Relaxed point defects in MgZrO3 (R3c)

Each is one defect in a periodic cell, named by the atoms that it adds and removes. Nearby atoms may have rearranged, and its site needn't be the most stable one. Unless it was free, the lattice is the bulk crystal's, which may come from another functional.

O in place of one Mg atom (Mg15O49Zr16, charge +1, atomic moments summing to 0.9 μB), loosely relaxed in r2SCAN:
80
Lattice="-5.288 -9.1591 0 -10.576 0 0 -5.288 -3.053 -9.491" pbc="T T T"
Mg -18.468 -7.612 -9.489
Mg -10.629 -3.055 -9.477
Zr -18.562 -10.7 -8.825
Zr -13.285 -10.742 -8.761
Zr -15.783 -6.103 -8.775
Zr -10.577 -6.106 -8.834
O -15.095 -10.827 -7.96
O -12.421 -9.051 -8.008
O -17.704 -8.995 -8.01
O -14.815 -7.656 -7.988
O -9.515 -7.609 -7.983
O -12.424 -6.281 -7.987
O -7.106 -6.215 -8.023
O -9.806 -4.436 -7.97
O -12.179 -3.049 -7.964
O -9.721 -10.751 -7.864
O -15.021 -4.53 -7.852
O -7.027 -3.017 -7.805
Mg -15.891 -9.165 -7.104
Mg -10.578 -9.133 -7.108
Mg -13.189 -4.595 -7.08
Mg -7.961 -4.611 -7.082
Zr -5.289 -3.048 -6.588
Zr -13.216 -7.656 -6.467
Zr -7.92 -7.642 -6.5
Zr -10.585 -3.058 -6.456
O -16.665 -10.538 -5.607
O -11.357 -10.537 -5.598
O -14.276 -9.174 -5.613
O -8.97 -9.115 -5.588
O -16.647 -7.78 -5.624
O -11.372 -7.769 -5.619
O -13.967 -6.003 -5.558
O -8.705 -5.976 -5.613
O -11.622 -4.579 -5.579
O -6.323 -4.58 -5.577
O -14.028 -3.217 -5.562
O -8.777 -3.225 -5.552
Mg -18.517 -10.671 -4.806
Mg -15.838 -6.119 -4.789
Mg -7.924 -1.551 -4.759
Mg -10.55 -6.106 -4.722
Zr -15.871 -9.16 -4.107
Zr -10.613 -9.154 -4.146
Zr -13.194 -4.551 -4.104
Zr -7.876 -4.607 -4.115
O -12.428 -9.316 -3.27
O -7.166 -9.303 -3.264
O -15.057 -7.501 -3.22
O -9.838 -7.489 -3.228
O -6.862 -6.159 -3.193
O -12.15 -6.059 -3.194
O -9.725 -4.774 -3.24
O -4.485 -4.737 -3.202
O -12.392 -2.883 -3.184
O -7.153 -2.918 -3.229
O -9.552 -1.513 -3.204
O -4.269 -1.536 -3.235
Mg -10.504 -3.127 -2.467
Mg -8.017 -7.65 -2.443
Mg -13.165 -7.622 -2.382
Mg -5.339 -3.062 -2.365
Zr -5.203 -6.048 -1.799
Zr -2.805 -1.515 -1.826
Zr -10.555 -6.078 -1.701
Zr -7.923 -1.523 -1.745
O -8.748 -9.023 -0.853
O -13.79 -8.949 -0.922
O -6.282 -7.954 -0.905
O -8.642 -6.308 -0.891
O -14.019 -6.237 -0.858
O -6.074 -4.467 -0.871
O -11.346 -4.306 -0.905
O -3.693 -3.051 -0.873
O -9.027 -3.011 -0.86
O -6.079 -1.696 -0.876
O -11.572 -7.577 -0.838
O -11.397 -1.193 -0.821
O -5.537 -9.106 -0.474
Mg -7.908 -4.609 -0.006

O in place of one Mg atom (Mg15O49Zr16, charge -1, atomic moments summing to 0.9 μB), loosely relaxed in r2SCAN:
80
Lattice="-5.288 -9.1591 0 -10.576 0 0 -5.288 -3.053 -9.491" pbc="T T T"
Mg -15.866 -12.154 -9.482
Mg -18.465 -7.615 -9.47
Mg -13.176 -7.629 -9.482
Zr -18.595 -10.729 -8.866
Zr -13.128 -10.7 -8.889
Zr -10.555 -6.087 -8.86
Zr -15.752 -6.098 -8.769
O -15.022 -10.833 -7.993
O -17.71 -9.03 -7.989
O -12.412 -9.004 -7.976
O -9.509 -7.593 -7.975
O -12.393 -6.26 -7.974
O -9.76 -4.44 -7.98
O -12.153 -3.037 -7.982
O -9.733 -10.738 -7.858
O -14.797 -7.637 -7.94
O -7.074 -6.304 -7.926
O -14.981 -4.526 -7.842
O -7.004 -3.012 -7.809
Mg -15.858 -9.187 -7.129
Mg -10.565 -9.113 -7.082
Mg -13.147 -4.579 -7.069
Mg -7.933 -4.622 -7.065
Zr -5.264 -3.034 -6.585
Zr -7.89 -7.651 -6.477
Zr -13.202 -7.644 -6.452
Zr -10.543 -3.024 -6.5
O -16.635 -10.528 -5.614
O -11.345 -10.526 -5.589
O -14.254 -9.153 -5.589
O -8.976 -9.128 -5.585
O -16.625 -7.778 -5.6
O -11.354 -7.757 -5.604
O -13.968 -5.98 -5.57
O -8.698 -5.969 -5.614
O -6.322 -4.558 -5.599
O -11.601 -4.548 -5.609
O -14.011 -3.195 -5.589
O -8.745 -3.204 -5.573
Mg -18.491 -10.674 -4.791
Mg -15.843 -6.081 -4.739
Mg -10.546 -6.073 -4.727
Mg -7.903 -1.53 -4.741
Zr -15.861 -9.143 -4.09
Zr -10.574 -9.138 -4.111
Zr -7.881 -4.56 -4.113
Zr -13.223 -4.546 -4.098
O -12.406 -9.291 -3.261
O -7.179 -9.262 -3.311
O -6.855 -6.086 -3.265
O -9.743 -4.723 -3.259
O -15.051 -7.485 -3.228
O -9.796 -7.457 -3.236
O -12.16 -6.057 -3.232
O -4.474 -4.717 -3.238
O -12.407 -2.867 -3.244
O -7.133 -2.896 -3.226
O -9.517 -1.517 -3.241
O -4.253 -1.528 -3.23
Mg -13.176 -7.609 -2.366
Mg -7.943 -7.571 -2.396
Mg -10.531 -3.095 -2.446
Mg -5.305 -3.071 -2.361
Zr -2.743 -1.465 -1.816
Zr -10.573 -6.059 -1.707
Zr -5.273 -6.122 -1.719
Zr -7.929 -1.49 -1.716
O -11.188 -1.386 -1.228
O -13.829 -8.956 -0.923
O -8.76 -8.964 -0.921
O -11.577 -7.561 -0.86
O -6.453 -7.499 -0.932
O -14.007 -6.228 -0.851
O -6.061 -4.421 -0.87
O -11.346 -4.311 -0.885
O -3.678 -3.032 -0.884
O -6.07 -1.652 -0.867
O -8.764 -6.184 -0.847
O -8.977 -3.02 -0.82
O -1.352 -1.477 -0.08

O in place of one Mg atom (Mg15O49Zr16, charge -3, atomic moments summing to 0.9 μB), loosely relaxed in r2SCAN:
80
Lattice="-5.288 -9.1591 0 -10.576 0 0 -5.288 -3.053 -9.491" pbc="T T T"
Zr -18.671 -10.777 -8.856
Zr -13.093 -10.77 -8.923
Zr -10.594 -6.106 -8.899
Zr -15.881 -5.972 -8.917
O -10.22 -10.571 -8.395
O -15.02 -10.86 -8.018
O -17.747 -9.015 -8.038
O -12.504 -9.012 -8.016
O -14.863 -7.586 -8.019
O -9.539 -7.606 -8.006
O -12.415 -6.271 -7.99
O -7.129 -6.241 -8.016
O -9.783 -4.482 -7.993
O -12.121 -3.121 -8.041
O -14.968 -4.498 -7.929
O -7.015 -3.116 -7.896
Mg -15.877 -9.182 -7.226
Mg -10.631 -9.086 -7.121
Mg -7.956 -4.619 -7.083
O -19.4 -10.977 -6.95
Mg -13.185 -4.61 -7.045
Zr -5.253 -3.009 -6.733
Zr -13.281 -7.668 -6.511
Zr -7.898 -7.641 -6.528
Zr -10.584 -3.048 -6.535
O -16.7 -10.557 -5.661
O -11.349 -10.514 -5.666
O -14.303 -9.204 -5.645
O -16.651 -7.78 -5.633
O -11.424 -7.773 -5.641
O -14.001 -6.071 -5.552
O -8.723 -5.965 -5.646
O -11.624 -4.574 -5.614
O -6.34 -4.538 -5.631
O -8.775 -3.207 -5.607
O -8.996 -8.964 -5.509
O -14.15 -3.483 -5.445
Mg -2.767 -1.605 -4.94
Mg -10.575 -6.116 -4.754
Mg -5.299 -6.067 -4.76
Mg -7.915 -1.547 -4.793
Zr -15.901 -9.182 -4.129
Zr -10.597 -9.169 -4.128
Zr -13.244 -4.621 -4.054
Zr -7.913 -4.575 -4.146
O -12.45 -9.323 -3.293
O -7.16 -9.312 -3.284
O -12.159 -6.175 -3.261
O -6.889 -6.103 -3.302
O -9.77 -4.742 -3.277
O -12.433 -2.928 -3.294
O -7.134 -2.908 -3.274
O -4.264 -1.551 -3.304
O -9.547 -1.545 -3.271
O -15.089 -7.544 -3.231
O -9.807 -7.5 -3.249
O -4.508 -4.795 -3.185
Mg -13.21 -7.66 -2.362
Mg -7.968 -7.615 -2.437
Mg -10.597 -3.094 -2.41
Mg -5.296 -3.087 -2.407
Zr -7.962 -1.524 -1.754
Zr -2.636 -1.523 -1.792
Zr -5.299 -6.175 -1.706
Zr -10.599 -6.133 -1.723
O -6.514 -7.572 -1.028
O -11.442 -1.826 -0.967
O -8.765 -9.054 -0.897
O -13.864 -9.014 -0.928
O -14.004 -6.259 -0.908
O -8.787 -6.248 -0.88
O -11.38 -4.47 -0.9
O -6.113 -4.469 -0.878
O -8.986 -3.066 -0.899
O -3.705 -3.071 -0.914
O -6.088 -1.693 -0.916
O -11.615 -7.616 -0.844
Mg -10.598 -9.141 -0.01
Mg -13.201 -4.605 -0.026
Mg -7.985 -4.611 -0.007

O in place of one Zr atom (Mg16O49Zr15, charge +2, atomic moments summing to 3.4 μB), loosely relaxed in r2SCAN:
80
Lattice="-5.288 -9.1591 0 -10.576 0 0 -5.288 -3.053 -9.491" pbc="T T T"
Mg -10.561 -12.198 -9.46
Mg -13.211 -7.568 -9.476
Mg -7.959 -7.614 -9.461
Mg -10.568 -3.064 -9.477
Zr -18.473 -10.69 -8.874
Zr -13.285 -10.565 -8.907
Zr -10.581 -6.085 -8.851
Zr -15.895 -6.11 -8.832
O -7.016 -3.187 -8.255
O -9.837 -10.726 -8.21
O -14.94 -4.427 -8.216
O -15.075 -10.807 -7.989
O -17.722 -9.001 -7.972
O -14.797 -7.627 -7.981
O -9.503 -7.584 -7.967
O -12.412 -6.269 -7.962
O -9.813 -4.417 -7.976
O -12.16 -3.051 -8.01
O -12.403 -9.04 -7.928
O -7.119 -6.217 -7.898
Mg -10.518 -9.147 -7.18
Mg -15.865 -9.14 -7.102
Mg -13.276 -4.573 -7.138
Mg -8.005 -4.554 -7.108
Zr -13.237 -7.622 -6.454
Zr -7.921 -7.644 -6.461
Zr -10.624 -3.021 -6.481
O -13.66 -3.189 -5.666
O -5.535 -3.106 -5.696
O -6.212 -1.951 -5.677
O -16.657 -10.493 -5.608
O -14.27 -9.16 -5.598
O -9.055 -9.191 -5.633
O -11.373 -7.904 -5.599
O -16.652 -7.733 -5.602
O -14.015 -5.934 -5.607
O -8.66 -5.933 -5.574
O -11.63 -4.573 -5.601
O -6.29 -4.278 -5.636
O -8.79 -3.234 -5.592
Mg -10.587 -6.123 -4.767
Mg -7.92 -10.634 -4.717
Mg -15.814 -6.092 -4.7
Mg -8.067 -1.57 -4.674
Zr -15.874 -9.126 -4.084
Zr -10.506 -9.078 -4.019
Zr -13.186 -4.598 -4.042
Zr -8.056 -4.564 -4.008
O -12.387 -9.361 -3.307
O -7.157 -9.286 -3.257
O -12.134 -6.156 -3.256
O -6.859 -6.036 -3.289
O -4.485 -4.693 -3.272
O -4.243 -1.536 -3.279
O -15.06 -7.456 -3.246
O -9.73 -7.453 -3.218
O -9.852 -4.702 -3.2
O -12.432 -2.904 -3.205
O -7.176 -2.916 -3.235
O -9.546 -1.501 -3.221
Mg -13.216 -7.67 -2.407
Mg -7.871 -7.596 -2.388
Mg -5.304 -3.042 -2.382
Mg -10.606 -3.001 -2.344
Zr -10.619 -6.076 -1.694
Zr -5.269 -6.086 -1.718
Zr -7.936 -1.51 -1.707
Zr -2.646 -1.528 -1.719
O -13.993 -8.973 -0.93
O -8.725 -8.994 -0.86
O -11.614 -7.64 -0.884
O -6.358 -7.587 -0.909
O -13.991 -6.219 -0.882
O -8.729 -6.198 -0.88
O -6.082 -4.426 -0.86
O -8.996 -3.04 -0.867
O -3.698 -3.035 -0.856
O -11.393 -1.675 -0.873
O -6.086 -1.668 -0.877
O -11.395 -4.423 -0.831

O in place of one Zr atom (Mg16O49Zr15, charge -2), loosely relaxed in r2SCAN:
80
Lattice="-5.288 -9.1591 0 -10.576 0 0 -5.288 -3.053 -9.491" pbc="T T T"
Mg -13.204 -7.653 -9.489
Mg -5.283 -3.045 -9.237
Zr -18.51 -10.667 -8.874
Zr -15.853 -6.096 -8.853
Zr -13.224 -10.703 -8.843
Zr -10.571 -6.101 -8.834
O -9.725 -10.694 -8.192
O -14.981 -4.529 -8.184
O -7.004 -3.072 -8.166
O -15.104 -10.835 -7.999
O -17.707 -8.989 -7.998
O -14.797 -7.659 -7.989
O -9.528 -7.629 -7.987
O -12.409 -6.259 -7.968
O -7.15 -6.251 -8.004
O -9.781 -4.436 -7.984
O -12.175 -3.051 -7.997
O -12.411 -9.036 -7.95
Mg -10.523 -9.269 -7.141
Mg -15.878 -9.167 -7.118
Mg -13.38 -4.472 -7.097
Mg -7.796 -4.492 -7.104
Zr -13.223 -7.623 -6.496
Zr -7.937 -7.57 -6.486
Zr -10.582 -3.067 -6.502
O -11.134 -10.736 -5.608
O -16.644 -10.545 -5.607
O -14.231 -9.179 -5.608
O -8.976 -9.124 -5.597
O -11.401 -7.89 -5.588
O -16.656 -7.809 -5.615
O -8.857 -6.014 -5.608
O -14.028 -5.946 -5.624
O -6.529 -4.815 -5.581
O -11.701 -4.536 -5.616
O -8.746 -3.183 -5.622
O -14.004 -3.081 -5.594
O -5.279 -2.838 -5.616
Mg -5.295 -6.092 -4.759
Mg -7.923 -10.633 -4.726
Mg -10.639 -6.091 -4.737
Mg -7.929 -1.578 -4.701
Zr -15.852 -9.156 -4.107
Zr -13.261 -4.562 -4.093
Zr -7.89 -4.62 -4.141
Zr -10.51 -9.108 -4.04
O -12.387 -9.35 -3.28
O -15.053 -7.491 -3.258
O -12.186 -6.115 -3.292
O -9.829 -4.744 -3.278
O -7.119 -9.301 -3.236
O -9.753 -7.466 -3.234
O -6.874 -6.129 -3.189
O -4.511 -4.727 -3.246
O -12.442 -2.903 -3.229
O -7.156 -2.914 -3.242
O -9.523 -1.527 -3.244
O -4.223 -1.502 -3.218
Mg -13.198 -7.649 -2.389
Mg -10.582 -3.068 -2.387
Mg -5.299 -3.048 -2.4
Mg -7.915 -7.625 -2.336
Zr -10.569 -6.067 -1.744
Zr -5.275 -6.137 -1.706
Zr -7.965 -1.548 -1.702
Zr -2.622 -1.506 -1.691
O -13.989 -9.001 -0.925
O -8.778 -8.994 -0.923
O -11.6 -7.634 -0.937
O -6.354 -7.628 -0.881
O -13.963 -6.212 -0.946
O -8.741 -6.233 -0.885
O -11.396 -4.434 -0.902
O -6.065 -4.449 -0.856
O -8.974 -3.122 -0.922
O -3.696 -3.035 -0.869
O -11.356 -1.693 -0.899
O -6.103 -1.686 -0.868
Mg -10.597 -9.152 -0.011
Mg -2.639 -4.568 0

O in place of one Zr atom (Mg16O49Zr15, charge -4), loosely relaxed in r2SCAN:
80
Lattice="-5.288 -9.1591 0 -10.576 0 0 -5.288 -3.053 -9.491" pbc="T T T"
Mg -5.301 -3.063 -9.242
Zr -13.229 -10.702 -8.856
Zr -15.868 -6.11 -8.871
Zr -18.532 -10.683 -8.842
Zr -10.575 -6.111 -8.841
O -9.76 -10.71 -8.188
O -14.99 -4.547 -8.194
O -7.027 -3.089 -8.183
O -15.096 -10.822 -7.995
O -17.712 -9.002 -7.989
O -12.426 -8.995 -8.017
O -14.826 -7.651 -8.004
O -9.547 -7.644 -7.995
O -12.429 -6.251 -8.014
O -7.168 -6.259 -8.025
O -9.765 -4.445 -8
O -12.143 -3.084 -8.04
Mg -13.319 -4.571 -7.216
Mg -10.579 -9.339 -7.096
Mg -15.884 -9.155 -7.11
Mg -7.786 -4.496 -7.093
Zr -13.177 -7.658 -6.489
Zr -7.965 -7.563 -6.473
Zr -10.586 -3.082 -6.496
O -13.627 -3.051 -5.86
O -14.005 -5.97 -5.672
O -16.639 -10.544 -5.613
O -11.512 -10.25 -5.583
O -14.294 -9.134 -5.612
O -8.973 -9.118 -5.616
O -16.687 -7.801 -5.602
O -11.399 -7.651 -5.601
O -8.858 -6.007 -5.611
O -6.551 -4.857 -5.573
O -11.577 -4.596 -5.62
O -8.758 -3.185 -5.631
O -4.243 -3.39 -5.014
Mg -5.271 -6.062 -4.76
Mg -7.923 -1.552 -4.775
Mg -7.956 -10.608 -4.718
Mg -10.611 -6.078 -4.694
Zr -10.667 -9.194 -4.164
Zr -7.868 -4.612 -4.158
Zr -13.281 -4.491 -4.224
Zr -15.866 -9.155 -4.107
O -9.821 -7.457 -3.255
O -9.815 -4.721 -3.271
O -9.54 -1.537 -3.26
O -12.468 -9.285 -3.176
O -7.139 -9.287 -3.243
O -15.078 -7.516 -3.234
O -12.232 -6.065 -3.246
O -6.913 -6.127 -3.155
O -12.464 -2.867 -3.246
O -7.133 -2.9 -3.249
O -4.244 -1.429 -3.17
O -4.494 -4.846 -3.122
Mg -5.262 -3.07 -2.451
Mg -13.229 -7.598 -2.359
Mg -7.99 -7.627 -2.368
Mg -10.601 -3.07 -2.398
Zr -10.602 -6.096 -1.787
Zr -5.297 -6.14 -1.683
Zr -7.962 -1.527 -1.724
Zr -2.651 -1.491 -1.699
O -14.02 -9.019 -0.88
O -8.805 -8.983 -0.916
O -6.388 -7.669 -0.887
O -11.63 -7.619 -0.892
O -13.986 -6.243 -0.891
O -8.768 -6.24 -0.886
O -11.405 -4.431 -0.907
O -8.988 -3.117 -0.942
O -3.703 -3.039 -0.873
O -11.376 -1.688 -0.913
O -6.114 -1.689 -0.863
O -6.085 -4.448 -0.847
Mg -10.61 -9.15 -0.02
Mg -13.223 -4.586 -0.007
Mg -7.946 -4.593 -0.012

O in place of one Zr atom (Mg16O49Zr15, charge -6), loosely relaxed in r2SCAN:
80
Lattice="-5.288 -9.1591 0 -10.576 0 0 -5.288 -3.053 -9.491" pbc="T T T"
Mg -13.15 -7.691 -9.444
Mg -18.471 -7.628 -9.438
Mg -15.802 -3.109 -9.387
O -7.177 -3.649 -9.071
Zr -15.793 -6.114 -8.912
Zr -13.229 -10.835 -8.783
Zr -18.543 -10.681 -8.81
Zr -10.545 -6.072 -8.772
O -9.79 -10.75 -8.184
O -15.048 -4.511 -8.124
O -15.224 -10.814 -8.032
O -17.723 -9.013 -7.952
O -12.389 -8.961 -7.986
O -14.789 -7.64 -7.977
O -7.065 -6.283 -7.987
O -12.229 -3.089 -7.985
O -9.514 -7.616 -7.932
O -12.397 -6.204 -7.946
O -9.753 -4.41 -7.937
Mg -7.53 -4.347 -7.249
Mg -15.864 -9.142 -7.107
O -7.51 -2.357 -7.055
Mg -10.579 -9.369 -7.039
Mg -13.428 -4.463 -7.036
Zr -13.139 -7.614 -6.476
Zr -10.609 -3.086 -6.464
Zr -7.932 -7.549 -6.423
O -16.626 -10.519 -5.56
O -14.226 -9.147 -5.617
O -16.631 -7.783 -5.576
O -14.026 -5.969 -5.61
O -6.526 -4.762 -5.57
O -11.569 -4.625 -5.58
O -8.853 -9.099 -5.526
O -11.385 -7.689 -5.548
O -8.821 -6.044 -5.511
O -13.755 -3.19 -5.514
O -11.232 -10.292 -5.433
O -9.028 -3.242 -5.277
Mg -13.062 -10.828 -5.234
Mg -5.278 -6.049 -4.757
Mg -10.592 -6.098 -4.636
Mg -2.637 -1.523 -4.629
Zr -15.793 -9.171 -4.091
Zr -7.873 -4.587 -4.138
Zr -13.225 -4.471 -4.117
Zr -10.554 -9.204 -4.02
O -15.027 -7.48 -3.219
O -9.744 -7.423 -3.231
O -12.158 -6.08 -3.215
O -6.858 -6.122 -3.155
O -9.762 -4.771 -3.165
O -4.486 -4.718 -3.203
O -7.056 -2.918 -3.214
O -9.48 -1.501 -3.224
O -7.032 -9.286 -3.129
O -12.347 -9.229 -3.072
O -12.401 -2.904 -3.129
O -4.138 -1.49 -3.11
Mg -10.527 -3.096 -2.448
Mg -13.183 -7.581 -2.322
Mg -7.944 -7.604 -2.323
Mg -5.199 -3.015 -2.327
Zr -7.922 -1.536 -1.788
Zr -10.529 -6.131 -1.705
Zr -5.278 -6.117 -1.693
Zr -2.492 -1.399 -1.473
O -11.078 -1.814 -1.064
O -8.942 -8.874 -1.007
O -13.986 -9.016 -0.872
O -6.335 -7.605 -0.858
O -13.986 -6.202 -0.88
O -8.835 -3.149 -0.891
O -11.668 -7.6 -0.847
O -8.715 -6.22 -0.821
O -11.368 -4.5 -0.843
O -5.999 -4.43 -0.811
O -3.63 -2.996 -0.779
O -6.079 -1.691 -0.821
Mg -10.644 -9.122 -0.001

O in place of one Zr atom (Mg16O49Zr15, charge +3, atomic moments summing to 0.8 μB), loosely relaxed in r2SCAN:
80
Lattice="-5.288 -9.1591 0 -10.576 0 0 -5.288 -3.053 -9.491" pbc="T T T"
Mg -13.204 -7.573 -9.456
Mg -7.992 -7.626 -9.456
Mg -10.544 -3.081 -9.475
Zr -18.377 -10.682 -8.897
Zr -13.3 -10.563 -8.91
Zr -15.934 -6.202 -8.858
Zr -10.587 -6.089 -8.848
O -9.86 -10.661 -8.251
O -6.997 -3.199 -8.256
O -14.895 -4.433 -8.246
O -15.083 -10.813 -7.992
O -17.708 -8.995 -7.973
O -14.808 -7.641 -7.975
O -9.501 -7.575 -7.956
O -9.816 -4.419 -7.975
O -12.159 -3.062 -7.993
O -12.416 -9.047 -7.923
O -12.409 -6.282 -7.948
O -7.126 -6.219 -7.893
Mg -10.548 -9.094 -7.15
Mg -15.861 -9.15 -7.081
Mg -13.217 -4.599 -7.104
Mg -8.016 -4.571 -7.119
Zr -10.6 -3.02 -6.472
Zr -13.245 -7.631 -6.443
Zr -7.925 -7.647 -6.443
O -5.567 -3.086 -5.927
O -13.699 -3.187 -5.668
O -6.189 -1.913 -5.677
O -16.662 -10.505 -5.607
O -14.273 -9.167 -5.59
O -9.069 -9.198 -5.639
O -11.387 -7.902 -5.58
O -16.655 -7.738 -5.599
O -14.022 -5.926 -5.619
O -8.661 -5.931 -5.57
O -11.63 -4.568 -5.598
O -6.259 -4.241 -5.609
O -8.754 -3.227 -5.604
Mg -10.588 -6.121 -4.777
Mg -7.928 -10.637 -4.719
Mg -15.806 -6.106 -4.696
Mg -8.047 -1.562 -4.67
Zr -15.879 -9.134 -4.084
Zr -10.504 -9.082 -4.008
Zr -13.188 -4.59 -4.038
Zr -8.042 -4.556 -4.012
O -12.386 -9.353 -3.296
O -7.158 -9.291 -3.255
O -6.857 -6.038 -3.291
O -4.48 -4.7 -3.262
O -4.248 -1.542 -3.276
O -15.067 -7.463 -3.239
O -9.732 -7.44 -3.225
O -12.139 -6.148 -3.241
O -9.842 -4.687 -3.194
O -12.435 -2.899 -3.206
O -7.18 -2.914 -3.215
O -9.54 -1.498 -3.209
Mg -13.228 -7.671 -2.412
Mg -7.874 -7.601 -2.392
Mg -10.611 -2.988 -2.357
Mg -5.305 -3.046 -2.381
Zr -10.595 -6.081 -1.713
Zr -5.288 -6.074 -1.727
Zr -7.914 -1.506 -1.71
Zr -2.662 -1.529 -1.726
O -13.99 -8.983 -0.896
O -8.726 -8.983 -0.874
O -11.6 -7.651 -0.885
O -6.355 -7.589 -0.895
O -8.723 -6.187 -0.881
O -6.088 -4.425 -0.854
O -3.702 -3.039 -0.854
O -6.079 -1.666 -0.869
O -14.024 -6.251 -0.841
O -11.409 -4.43 -0.837
O -9.005 -3.003 -0.816
O -11.411 -1.677 -0.845
Mg -5.291 -9.144 -0.03

O in place of one Zr atom (Mg16O49Zr15, charge +1, atomic moments summing to 2.5 μB), loosely relaxed in r2SCAN:
80
Lattice="-5.288 -9.1591 0 -10.576 0 0 -5.288 -3.053 -9.491" pbc="T T T"
Mg -13.2 -7.629 -9.464
Mg -7.981 -7.622 -9.483
Mg -10.602 -12.159 -9.342
Zr -18.526 -10.668 -8.853
Zr -13.232 -10.697 -8.862
Zr -15.94 -6.188 -8.876
Zr -10.581 -6.075 -8.85
O -14.882 -4.483 -8.259
O -9.758 -10.706 -8.167
O -7.004 -3.105 -8.175
O -15.088 -10.817 -7.992
O -17.715 -8.965 -7.981
O -14.815 -7.635 -7.983
O -9.509 -7.578 -7.968
O -12.405 -6.275 -7.96
O -9.806 -4.414 -7.981
O -12.167 -3.055 -8.01
O -12.422 -9.041 -7.944
O -7.124 -6.202 -7.904
Mg -10.519 -9.181 -7.21
Mg -15.868 -9.153 -7.112
Mg -13.228 -4.586 -7.117
Mg -7.951 -4.478 -7.146
Zr -13.23 -7.646 -6.473
Zr -7.929 -7.635 -6.462
Zr -10.621 -3.012 -6.502
O -13.65 -3.205 -5.657
O -5.521 -3.113 -5.653
O -16.664 -10.494 -5.609
O -14.273 -9.166 -5.598
O -9.048 -9.175 -5.618
O -11.379 -7.92 -5.6
O -16.658 -7.729 -5.603
O -14.016 -5.941 -5.624
O -8.658 -5.92 -5.582
O -11.624 -4.579 -5.608
O -6.282 -4.29 -5.615
O -8.803 -3.225 -5.577
O -6.199 -1.97 -5.64
Mg -10.586 -6.122 -4.775
Mg -7.928 -10.645 -4.713
Mg -15.811 -6.093 -4.697
Mg -8.068 -1.572 -4.671
Zr -15.885 -9.124 -4.088
Zr -10.498 -9.074 -4.014
Zr -13.184 -4.6 -4.035
Zr -8.056 -4.567 -4.015
O -12.391 -9.357 -3.305
O -7.161 -9.281 -3.257
O -15.056 -7.461 -3.253
O -9.725 -7.425 -3.26
O -12.124 -6.157 -3.281
O -6.858 -6.041 -3.289
O -4.484 -4.695 -3.276
O -4.249 -1.542 -3.285
O -9.854 -4.682 -3.202
O -12.441 -2.899 -3.201
O -7.183 -2.916 -3.224
O -9.548 -1.494 -3.217
Mg -13.21 -7.649 -2.394
Mg -7.894 -7.584 -2.36
Mg -10.617 -2.99 -2.352
Mg -5.303 -3.047 -2.379
Zr -10.588 -6.105 -1.694
Zr -5.267 -6.1 -1.71
Zr -7.941 -1.492 -1.701
Zr -2.65 -1.487 -1.697
O -14.017 -8.98 -0.913
O -8.797 -8.961 -0.947
O -11.616 -7.643 -0.927
O -6.363 -7.599 -0.913
O -13.971 -6.201 -0.937
O -8.732 -6.193 -0.901
O -11.408 -4.428 -0.855
O -6.069 -4.431 -0.858
O -3.698 -3.019 -0.858
O -11.39 -1.684 -0.866
O -6.093 -1.664 -0.878
O -8.985 -3.033 -0.832
Mg -10.591 -9.143 0

O in place of one Zr atom (Mg16O49Zr15, charge -1, atomic moments summing to 0.9 μB), loosely relaxed in r2SCAN:
80
Lattice="-5.288 -9.1591 0 -10.576 0 0 -5.288 -3.053 -9.491" pbc="T T T"
Mg -13.198 -7.653 -9.484
Mg -5.276 -3.042 -9.241
Zr -18.507 -10.657 -8.879
Zr -15.846 -6.096 -8.863
Zr -13.221 -10.71 -8.832
Zr -10.558 -6.104 -8.84
O -9.727 -10.667 -8.199
O -14.96 -4.531 -8.178
O -6.995 -3.079 -8.152
O -15.104 -10.838 -7.984
O -17.703 -8.984 -7.999
O -14.793 -7.652 -7.979
O -9.512 -7.619 -7.983
O -12.395 -6.283 -7.964
O -7.139 -6.242 -8.004
O -9.798 -4.434 -7.97
O -12.202 -3.046 -7.97
O -12.408 -9.044 -7.928
Mg -13.297 -4.586 -7.174
Mg -15.883 -9.163 -7.12
Mg -10.503 -9.219 -7.147
Mg -7.815 -4.494 -7.101
Zr -13.231 -7.65 -6.486
Zr -7.911 -7.564 -6.487
Zr -10.582 -3.047 -6.493
O -5.151 -2.834 -5.922
O -11.095 -10.764 -5.578
O -16.678 -10.545 -5.601
O -14.237 -9.195 -5.603
O -8.963 -9.093 -5.582
O -11.396 -7.88 -5.588
O -16.642 -7.807 -5.61
O -8.83 -5.99 -5.614
O -14.019 -5.921 -5.621
O -6.517 -4.816 -5.577
O -11.771 -4.495 -5.616
O -8.749 -3.193 -5.61
O -3.796 -2.916 -5.586
Mg -10.621 -6.087 -4.754
Mg -7.926 -10.584 -4.678
Mg -5.29 -6.101 -4.744
Mg -7.93 -1.594 -4.699
Zr -15.846 -9.156 -4.098
Zr -7.912 -4.62 -4.106
Zr -10.502 -9.095 -4.032
Zr -13.229 -4.657 -4.041
O -12.384 -9.363 -3.293
O -15.045 -7.487 -3.261
O -12.178 -6.152 -3.285
O -9.844 -4.746 -3.289
O -4.512 -4.72 -3.261
O -12.488 -2.913 -3.287
O -7.115 -9.303 -3.224
O -9.744 -7.457 -3.227
O -6.879 -6.125 -3.185
O -7.143 -2.928 -3.249
O -9.524 -1.54 -3.248
O -4.23 -1.485 -3.196
Mg -13.197 -7.677 -2.375
Mg -10.603 -3.069 -2.401
Mg -5.294 -3.05 -2.377
Mg -7.908 -7.628 -2.328
Zr -10.549 -6.079 -1.716
Zr -5.276 -6.141 -1.698
Zr -7.968 -1.551 -1.703
Zr -2.626 -1.504 -1.678
O -13.955 -6.207 -0.961
O -13.988 -9.004 -0.923
O -8.776 -8.998 -0.909
O -11.594 -7.638 -0.933
O -6.354 -7.631 -0.873
O -8.732 -6.236 -0.871
O -6.057 -4.456 -0.85
O -11.394 -4.437 -0.918
O -8.968 -3.131 -0.929
O -3.693 -3.037 -0.865
O -11.355 -1.701 -0.909
O -6.11 -1.689 -0.859
Mg -10.6 -9.155 -0.003
Mg -13.205 -4.57 -0.001
